Relaxed structures: P42/mnm MoO2(100) on R-3m Bi(01-12)

5 cells of MoO2(100) on 3 of Bi(01-12), with [010] along [01-1-1]; the film is strained by +0.3% and −2.5% in the plane and +1.6% along its normal. The learned potential PET-MAD placed the film on the substrate, for up to three pairs of terminations. DFT then relaxed up to 6 Å on each side of the interface, with the rest of the substrate held and the rest of the film rigid, and the same atoms of each slab alone.

The strained slab of P42/mnm MoO2(100) alone (25 Mo and 50 O atoms), relaxed in r2SCAN+rVV10:
75
Lattice="0 4.7916 0 -13.5711 0 0 0 0 25.6" pbc="T T F"
O -11.21 3.137 6.585
O -5.813 3.165 6.648
O -3.038 3.162 6.645
O -8.46 3.348 6.78
O -0.387 3.349 6.782
Mo -12.52 2.815 7.946
Mo -9.899 2.814 7.944
Mo -4.424 2.771 7.933
Mo -7.083 2.853 8.033
Mo -1.768 2.853 8.031
O -11.21 1.497 8.614
O -5.766 1.498 8.625
O -3.083 1.497 8.624
O -8.499 1.587 8.659
O -0.351 1.589 8.66
O -12.566 4.026 9.308
O -9.855 4.023 9.308
O -4.424 3.976 9.344
O -7.15 4.112 9.365
O -1.699 4.111 9.363
Mo -11.206 0.448 10.388
Mo -8.598 0.444 10.373
Mo -5.651 0.431 10.382
Mo -3.197 0.431 10.382
Mo -0.255 0.445 10.373
O -7.139 1.537 11.294
O -1.711 1.536 11.297
O -12.549 1.588 11.353
O -9.871 1.591 11.354
O -4.424 1.618 11.357
O -11.21 3.977 11.825
O -8.506 3.965 11.801
O -5.771 3.971 11.82
O -3.078 3.971 11.821
O -0.343 3.965 11.801
Mo -12.567 2.862 12.842
Mo -9.852 2.862 12.842
Mo -7.138 2.862 12.842
Mo -4.424 2.862 12.842
Mo -1.71 2.862 12.842
O -11.21 1.785 13.909
O -8.496 1.785 13.909
O -5.781 1.785 13.909
O -3.067 1.785 13.909
O -0.353 1.785 13.909
O -12.569 4.172 14.314
O -9.855 4.172 14.314
O -7.14 4.172 14.314
O -4.426 4.172 14.314
O -1.712 4.172 14.314
Mo -11.212 0.48 15.299
Mo -8.497 0.48 15.299
Mo -5.783 0.48 15.299
Mo -3.069 0.48 15.299
Mo -0.355 0.48 15.299
O -12.567 1.552 16.433
O -9.853 1.552 16.433
O -7.139 1.552 16.433
O -4.425 1.552 16.433
O -1.71 1.552 16.433
O -11.212 4.026 16.911
O -8.497 4.026 16.911
O -5.783 4.026 16.911
O -3.069 4.026 16.911
O -0.355 4.026 16.911
Mo -12.571 2.854 17.752
Mo -9.857 2.854 17.752
Mo -7.143 2.854 17.752
Mo -4.428 2.854 17.752
Mo -1.714 2.854 17.752
O -11.216 2.643 19.08
O -8.502 2.643 19.08
O -5.788 2.643 19.08
O -3.073 2.643 19.08
O -0.359 2.643 19.08
